Relaxed structures: Pm-3m HoRh(100) on Fm-3m HfN(100)

9 cells of HoRh(100) on 10 of HfN(100), with [001] along [01-2]; the film is strained by −0.3% and −0.3% in the plane and +0.4% along its normal. The learned potential PET-MAD placed the film on the substrate, for up to three pairs of terminations. DFT then relaxed up to 6 Å on each side of the interface, with the rest of the substrate held and the rest of the film rigid, and the same atoms of each slab alone.

The interface (60 Hf, 36 Ho, 60 N and 36 Rh atoms), relaxed in r2SCAN+rVV10:
192
Lattice="3.192 9.5759 0 -9.5759 3.192 0 0 0 38.4" pbc="T T F"
N -9.569 3.192 6.551
N -6.377 3.192 6.551
N -3.185 3.192 6.551
N 0.007 3.192 6.551
N -6.377 6.384 6.551
N -3.185 6.384 6.551
N 0.007 6.384 6.551
N -6.377 9.576 6.551
N -3.185 9.576 6.551
N 0.007 9.576 6.551
Hf -4.783 1.596 6.753
Hf -1.591 1.596 6.753
Hf -7.975 4.788 6.753
Hf -4.783 4.788 6.753
Hf -1.591 4.788 6.753
Hf -7.975 7.98 6.753
Hf -4.783 7.98 6.753
Hf -1.591 7.98 6.753
Hf 1.601 7.98 6.753
Hf -4.783 11.172 6.753
N -4.784 1.595 8.891
N -1.592 1.595 8.891
Hf -9.574 3.191 8.912
Hf -6.382 3.191 8.912
Hf -3.19 3.191 8.912
Hf 0.002 3.191 8.912
N -7.976 4.787 8.891
N -4.784 4.787 8.891
N -1.592 4.787 8.891
Hf -6.382 6.383 8.912
Hf -3.19 6.383 8.912
Hf 0.002 6.383 8.912
N -7.976 7.979 8.891
N -4.784 7.979 8.891
N -1.592 7.979 8.891
N 1.6 7.979 8.891
Hf -6.382 9.575 8.912
Hf -3.19 9.575 8.912
Hf 0.002 9.575 8.912
N -4.784 11.171 8.891
N 0 0 11.164
Hf -4.788 1.596 11.164
Hf -1.596 1.596 11.164
N -6.384 3.192 11.164
N -3.192 3.192 11.164
N 0 3.192 11.164
Hf -7.98 4.788 11.164
Hf -4.788 4.788 11.164
Hf -1.596 4.788 11.164
Hf 1.596 4.788 11.164
N -6.384 6.384 11.164
N -3.192 6.384 11.164
N 0 6.384 11.164
Hf -4.788 7.98 11.164
Hf -1.596 7.98 11.164
Hf 1.596 7.98 11.164
N -6.384 9.576 11.164
N -3.192 9.576 11.164
N 0 9.576 11.164
Hf -4.788 11.172 11.164
N -4.786 1.596 13.369
N -1.596 1.597 13.361
N -7.982 4.789 13.369
N -4.792 4.792 13.372
N -1.597 4.787 13.369
N -7.977 7.985 13.372
N -4.788 7.981 13.376
N -1.599 7.977 13.372
N 1.596 7.983 13.369
N -4.784 11.17 13.372
Hf -9.569 3.19 13.459
Hf -6.384 3.193 13.461
Hf -3.199 3.195 13.459
Hf 0.002 3.199 13.459
Hf -6.388 6.385 13.46
Hf -3.193 6.38 13.46
Hf 0 6.385 13.461
Hf -6.383 9.581 13.46
Hf -3.188 9.576 13.46
Hf -0.003 9.57 13.459
Hf -1.597 1.597 15.627
Hf -7.973 4.812 15.63
Hf -4.809 4.784 15.639
Hf -1.619 4.797 15.63
Hf 1.589 4.81 15.638
Hf -4.788 7.981 15.643
Hf -1.59 7.961 15.639
Hf 1.618 7.974 15.63
Hf -4.768 11.18 15.638
Hf -1.604 11.151 15.63
N -9.566 3.206 15.76
N -6.384 3.194 15.796
N -3.202 3.181 15.76
N -0.013 3.203 15.76
N -6.389 6.399 15.78
N -3.206 6.381 15.78
N -0.001 6.385 15.796
N -6.371 9.582 15.78
N -3.188 9.564 15.78
N 0.012 9.568 15.76
N -1.596 1.598 17.842
N -7.966 4.812 17.848
N -4.817 4.776 17.839
N -1.618 4.804 17.849
N 1.582 4.818 17.838
N -4.788 7.982 17.845
N -1.583 7.954 17.839
N 1.617 7.968 17.848
N -4.76 11.188 17.838
N -1.61 11.152 17.848
Hf -3.254 3.094 18
Hf -9.514 3.294 18
Hf -0.1 3.256 18
Hf -3.249 6.327 18.041
Hf -6.443 6.443 18.041
Hf -3.134 9.521 18.041
Hf 0.1 9.516 18
Hf -6.328 9.637 18.041
Hf -6.384 3.194 18.087
Hf -0.001 6.386 18.086
Rh -2.215 4.411 19.918
Rh -8.359 5.41 19.918
Rh 2.215 8.361 19.917
Rh -1.217 10.557 19.918
Rh -5.275 4.92 19.954
Rh 1.724 5.278 19.954
Rh -1.724 7.495 19.954
Rh -4.789 7.983 19.992
Rh -4.302 11.047 19.953
Ho -1.595 1.6 20.837
Ho -4.7 2.862 21.566
Ho -8.066 3.53 21.566
Ho -0.334 4.707 21.566
Ho 0.334 8.073 21.567
Ho -3.525 6.011 21.666
Ho -6.762 6.722 21.666
Ho -2.814 9.247 21.666
Ho -6.051 9.958 21.666
Rh 0.535 2.559 23.176
Rh -2.554 3.733 23.176
Rh 2.554 9.046 23.176
Rh -0.535 10.22 23.176
Rh -5.8 4.755 23.291
Rh 1.558 5.806 23.291
Rh -1.558 6.973 23.29
Rh -4.788 7.985 23.315
Rh -3.774 11.214 23.291
Ho -1.596 1.602 24.919
Ho -4.788 2.666 24.919
Ho -7.98 3.73 24.919
Ho -0.532 4.794 24.919
Ho -3.724 5.858 24.919
Ho -6.916 6.922 24.919
Ho 0.532 7.986 24.919
Ho -2.66 9.05 24.919
Ho -5.852 10.114 24.919
Rh 0.532 2.666 26.613
Rh -2.66 3.73 26.613
Rh -5.852 4.794 26.613
Rh 1.596 5.858 26.613
Rh -1.596 6.922 26.613
Rh -4.788 7.986 26.613
Rh 2.66 9.05 26.613
Rh -0.532 10.114 26.613
Rh -3.724 11.178 26.613
Ho -1.592 1.603 28.328
Ho -4.784 2.667 28.328
Ho -7.976 3.731 28.328
Ho -0.528 4.795 28.328
Ho -3.72 5.859 28.328
Ho -6.912 6.923 28.328
Ho 0.536 7.987 28.328
Ho -2.656 9.051 28.328
Ho -5.848 10.115 28.328
Rh 0.531 2.662 30.124
Rh -2.661 3.726 30.124
Rh -5.853 4.79 30.124
Rh 1.595 5.854 30.124
Rh -1.597 6.918 30.124
Rh -4.789 7.982 30.124
Rh 2.659 9.046 30.124
Rh -0.533 10.11 30.124
Rh -3.725 11.174 30.124
Ho -1.594 1.599 31.713
Ho -4.786 2.663 31.713
Ho -7.978 3.727 31.713
Ho -0.53 4.791 31.713
Ho -3.722 5.855 31.713
Ho -6.914 6.919 31.713
Ho 0.534 7.983 31.713
Ho -2.658 9.047 31.713
Ho -5.85 10.111 31.713

The strained slab of Pm-3m HoRh(100) alone (36 Ho and 36 Rh atoms), relaxed in r2SCAN+rVV10:
72
Lattice="3.192 9.5759 0 -9.5759 3.192 0 0 0 25.6" pbc="T T F"
Rh 0.535 2.677 7.185
Rh -2.657 3.741 7.185
Rh -5.849 4.805 7.185
Rh 1.599 5.869 7.185
Rh -1.593 6.933 7.185
Rh -4.785 7.997 7.185
Rh 2.663 9.061 7.185
Rh -0.529 10.125 7.185
Rh -3.721 11.189 7.185
Ho -1.593 1.613 8.442
Ho -4.785 2.678 8.442
Ho -7.977 3.741 8.442
Ho -0.529 4.805 8.442
Ho -3.721 5.869 8.442
Ho -6.913 6.934 8.442
Ho 0.535 7.997 8.442
Ho -2.657 9.062 8.442
Ho -5.849 10.126 8.442
Rh 0.536 2.678 10.189
Rh -2.656 3.742 10.189
Rh -5.848 4.806 10.189
Rh 1.6 5.87 10.189
Rh -1.592 6.934 10.189
Rh -4.784 7.998 10.189
Rh 2.664 9.062 10.189
Rh -0.528 10.126 10.189
Rh -3.72 11.19 10.189
Ho -1.592 1.615 11.795
Ho -4.784 2.679 11.795
Ho -7.976 3.743 11.795
Ho -0.528 4.807 11.795
Ho -3.72 5.871 11.795
Ho -6.912 6.935 11.795
Ho 0.536 7.999 11.795
Ho -2.656 9.063 11.795
Ho -5.848 10.127 11.795
Rh 0.536 2.679 13.489
Rh -2.656 3.743 13.489
Rh -5.848 4.807 13.489
Rh 1.6 5.871 13.489
Rh -1.592 6.935 13.489
Rh -4.784 7.999 13.489
Rh 2.664 9.063 13.489
Rh -0.528 10.127 13.489
Rh -3.72 11.191 13.489
Ho -1.588 1.616 15.204
Ho -4.78 2.68 15.204
Ho -7.972 3.744 15.204
Ho -0.524 4.808 15.204
Ho -3.716 5.872 15.204
Ho -6.908 6.936 15.204
Ho 0.54 8 15.204
Ho -2.652 9.064 15.204
Ho -5.844 10.128 15.204
Rh 0.534 2.675 17
Rh -2.657 3.739 17
Rh -5.849 4.803 17
Rh 1.598 5.867 17
Rh -1.593 6.931 17
Rh -4.785 7.995 17
Rh 2.662 9.059 17
Rh -0.53 10.123 17
Rh -3.721 11.187 17
Ho -1.59 1.612 18.589
Ho -4.782 2.676 18.589
Ho -7.974 3.74 18.589
Ho -0.526 4.804 18.589
Ho -3.718 5.868 18.589
Ho -6.91 6.932 18.589
Ho 0.538 7.996 18.589
Ho -2.654 9.06 18.589
Ho -5.846 10.124 18.589

The interface (60 Hf, 36 Ho, 60 N and 36 Rh atoms), relaxed in r2SCAN+rVV10:
192
Lattice="3.192 9.5759 0 -9.5759 3.192 0 0 0 40.32" pbc="T T F"
N -9.569 3.192 7.28
N -6.377 3.192 7.28
N -3.185 3.192 7.28
N 0.007 3.192 7.28
N -6.377 6.384 7.28
N -3.185 6.384 7.28
N 0.007 6.384 7.28
N -6.377 9.576 7.28
N -3.185 9.576 7.28
N 0.007 9.576 7.28
Hf -4.783 1.596 7.481
Hf -1.591 1.596 7.481
Hf -7.975 4.788 7.481
Hf -4.783 4.788 7.481
Hf -1.591 4.788 7.481
Hf -7.975 7.98 7.481
Hf -4.783 7.98 7.481
Hf -1.591 7.98 7.481
Hf 1.601 7.98 7.481
Hf -4.783 11.172 7.481
N -4.784 1.595 9.62
N -1.592 1.595 9.62
Hf -9.574 3.191 9.641
Hf -6.382 3.191 9.641
Hf -3.19 3.191 9.641
Hf 0.002 3.191 9.641
N -7.976 4.787 9.62
N -4.784 4.787 9.62
N -1.592 4.787 9.62
Hf -6.382 6.383 9.641
Hf -3.19 6.383 9.641
Hf 0.002 6.383 9.641
N -7.976 7.979 9.62
N -4.784 7.979 9.62
N -1.592 7.979 9.62
N 1.6 7.979 9.62
Hf -6.382 9.575 9.641
Hf -3.19 9.575 9.641
Hf 0.002 9.575 9.641
N -4.784 11.171 9.62
N 0 0 11.893
Hf -4.788 1.596 11.893
Hf -1.596 1.596 11.893
N -6.384 3.192 11.893
N -3.192 3.192 11.893
N 0 3.192 11.893
Hf -7.98 4.788 11.893
Hf -4.788 4.788 11.893
Hf -1.596 4.788 11.893
Hf 1.596 4.788 11.893
N -6.384 6.384 11.893
N -3.192 6.384 11.893
N 0 6.384 11.893
Hf -4.788 7.98 11.893
Hf -1.596 7.98 11.893
Hf 1.596 7.98 11.893
N -6.384 9.576 11.893
N -3.192 9.576 11.893
N 0 9.576 11.893
Hf -4.788 11.172 11.893
N -4.791 1.597 14.118
N -1.597 1.596 14.109
N -7.979 4.79 14.118
N -4.788 4.788 14.134
N -1.598 4.785 14.118
N 1.596 4.788 14.109
N -4.786 7.978 14.118
N -1.596 7.979 14.109
N 1.595 7.98 14.085
N -4.788 11.173 14.108
Hf 0.001 0.004 14.169
Hf -6.385 3.196 14.183
Hf -3.197 3.191 14.183
Hf -0.001 3.192 14.18
Hf -6.38 6.384 14.183
Hf -3.192 6.379 14.183
Hf -0.002 6.38 14.169
Hf -6.38 9.575 14.169
Hf -3.192 9.576 14.18
Hf -0.004 9.577 14.169
Hf 1.595 7.98 16.34
N -0.004 0.01 16.383
Hf -1.612 1.605 16.39
N -6.385 3.209 16.445
N -3.21 3.191 16.445
N -0.001 3.192 16.413
Hf -7.976 4.808 16.406
Hf -4.789 4.788 16.435
Hf -1.602 4.767 16.406
N -6.368 6.384 16.445
N -3.192 6.366 16.445
N 0.003 6.374 16.382
Hf -7.965 7.971 16.39
Hf -4.768 7.974 16.406
Hf -1.606 7.964 16.389
N -6.375 9.579 16.382
N -3.193 9.576 16.413
N -0.011 9.572 16.383
Hf -4.78 11.187 16.389
Hf -1.618 11.177 16.406
Hf -0.03 0.04 18.545
Hf 0.027 6.345 18.544
Hf -0.041 9.547 18.545
Hf -6.345 9.604 18.545
Hf -3.226 3.142 18.648
Hf -6.435 3.225 18.648
Hf -0.001 3.192 18.584
Hf -6.352 6.433 18.648
Hf -3.144 6.351 18.648
N 1.596 7.98 18.616
Hf -3.193 9.575 18.583
N -1.648 1.556 18.693
N -1.594 4.738 18.702
N -7.984 4.837 18.703
N -4.789 4.788 18.733
N -1.556 7.929 18.69
N -7.93 8.02 18.689
N -4.739 7.983 18.702
N -4.83 11.223 18.69
N -1.647 11.169 18.704
Ho -1.855 0.885 21.233
Ho -0.887 7.723 21.231
Ho -7.73 8.683 21.225
Ho -5.508 11.422 21.23
Ho -1.458 4.34 21.273
Ho -4.787 4.791 21.278
Ho -8.118 5.229 21.272
Ho -4.346 8.119 21.271
Ho -2.05 11.037 21.274
Rh -3.532 2.763 22.921
Rh -6.808 3.541 22.929
Rh -2.754 6.041 22.928
Rh -6.038 6.816 22.923
Rh 1.597 7.983 22.921
Rh -0.458 1.752 23.203
Rh 0.461 4.647 23.206
Rh -1.724 9.128 23.205
Rh -4.616 10.047 23.202
Ho -0.52 6.944 24.628
Ho -6.927 9.055 24.618
Ho 0.566 10.112 24.63
Ho -5.845 12.221 24.624
Ho -1.629 3.776 24.732
Ho -4.781 4.796 24.651
Ho -7.936 5.814 24.731
Ho -3.759 7.95 24.729
Ho -2.602 11.218 24.735
Rh -0.523 1.603 26.355
Rh -3.715 2.667 26.355
Rh -6.907 3.731 26.355
Rh 0.541 4.795 26.355
Rh -2.651 5.859 26.355
Rh -5.843 6.923 26.355
Rh 1.605 7.987 26.355
Rh -1.587 9.051 26.355
Rh -4.779 10.115 26.355
Ho -1.587 3.731 28.049
Ho -4.779 4.795 28.049
Ho -7.971 5.859 28.049
Ho -0.523 6.923 28.049
Ho -3.715 7.987 28.049
Ho -6.907 9.051 28.049
Ho 0.541 10.115 28.049
Ho -2.651 11.179 28.049
Ho -5.843 12.243 28.049
Rh -0.525 1.601 29.694
Rh -3.717 2.665 29.694
Rh -6.909 3.729 29.694
Rh 0.539 4.793 29.694
Rh -2.653 5.857 29.694
Rh -5.845 6.921 29.694
Rh 1.603 7.985 29.694
Rh -1.589 9.049 29.694
Rh -4.78 10.113 29.694
Ho -1.589 3.725 31.483
Ho -4.781 4.789 31.483
Ho -7.973 5.853 31.483
Ho -0.525 6.917 31.483
Ho -3.717 7.981 31.483
Ho -6.909 9.045 31.483
Ho 0.539 10.109 31.483
Ho -2.653 11.173 31.483
Ho -5.845 12.237 31.483
Rh -0.526 1.596 32.826
Rh -3.718 2.66 32.826
Rh -6.91 3.724 32.826
Rh 0.538 4.788 32.826
Rh -2.654 5.852 32.826
Rh -5.846 6.916 32.826
Rh 1.602 7.98 32.826
Rh -1.59 9.044 32.826
Rh -4.782 10.108 32.826

The strained slab of Pm-3m HoRh(100) alone (36 Ho and 36 Rh atoms), relaxed in r2SCAN+rVV10:
72
Lattice="3.192 9.5759 0 -9.5759 3.192 0 0 0 25.6" pbc="T T F"
Ho -1.551 3.742 7.101
Ho -4.743 4.807 7.101
Ho -7.934 5.872 7.101
Ho -0.492 6.936 7.101
Ho -3.684 8.001 7.101
Ho -6.876 9.065 7.101
Ho 0.57 10.129 7.101
Ho -2.622 11.194 7.101
Ho -5.814 12.258 7.101
Rh -0.492 1.616 8.62
Rh -3.684 2.68 8.62
Rh -6.876 3.744 8.62
Rh 0.572 4.808 8.62
Rh -2.619 5.872 8.62
Rh -5.811 6.936 8.62
Rh 1.635 8.001 8.62
Rh -1.557 9.064 8.62
Rh -4.749 10.129 8.62
Ho -1.556 3.745 10.457
Ho -4.748 4.809 10.457
Ho -7.94 5.873 10.457
Ho -0.492 6.937 10.457
Ho -3.684 8.001 10.457
Ho -6.876 9.065 10.457
Ho 0.571 10.129 10.457
Ho -2.62 11.193 10.457
Ho -5.812 12.257 10.457
Rh -0.493 1.617 12.11
Rh -3.685 2.681 12.11
Rh -6.877 3.745 12.11
Rh 0.571 4.809 12.11
Rh -2.621 5.873 12.11
Rh -5.813 6.937 12.11
Rh 1.635 8.001 12.11
Rh -1.557 9.065 12.11
Rh -4.749 10.129 12.11
Ho -1.557 3.745 13.804
Ho -4.749 4.809 13.804
Ho -7.941 5.873 13.804
Ho -0.493 6.937 13.804
Ho -3.685 8.001 13.804
Ho -6.877 9.065 13.804
Ho 0.571 10.129 13.804
Ho -2.621 11.193 13.804
Ho -5.813 12.257 13.804
Rh -0.495 1.615 15.45
Rh -3.687 2.679 15.45
Rh -6.879 3.743 15.45
Rh 0.569 4.807 15.45
Rh -2.623 5.871 15.45
Rh -5.815 6.935 15.45
Rh 1.633 7.999 15.45
Rh -1.559 9.063 15.45
Rh -4.751 10.127 15.45
Ho -1.56 3.738 17.238
Ho -4.752 4.802 17.238
Ho -7.943 5.866 17.238
Ho -0.496 6.93 17.238
Ho -3.688 7.994 17.238
Ho -6.88 9.058 17.238
Ho 0.568 10.122 17.238
Ho -2.624 11.186 17.238
Ho -5.816 12.25 17.238
Rh -0.496 1.61 18.582
Rh -3.688 2.674 18.582
Rh -6.88 3.738 18.582
Rh 0.568 4.802 18.582
Rh -2.624 5.866 18.582
Rh -5.816 6.929 18.582
Rh 1.632 7.993 18.582
Rh -1.56 9.057 18.582
Rh -4.752 10.121 18.582
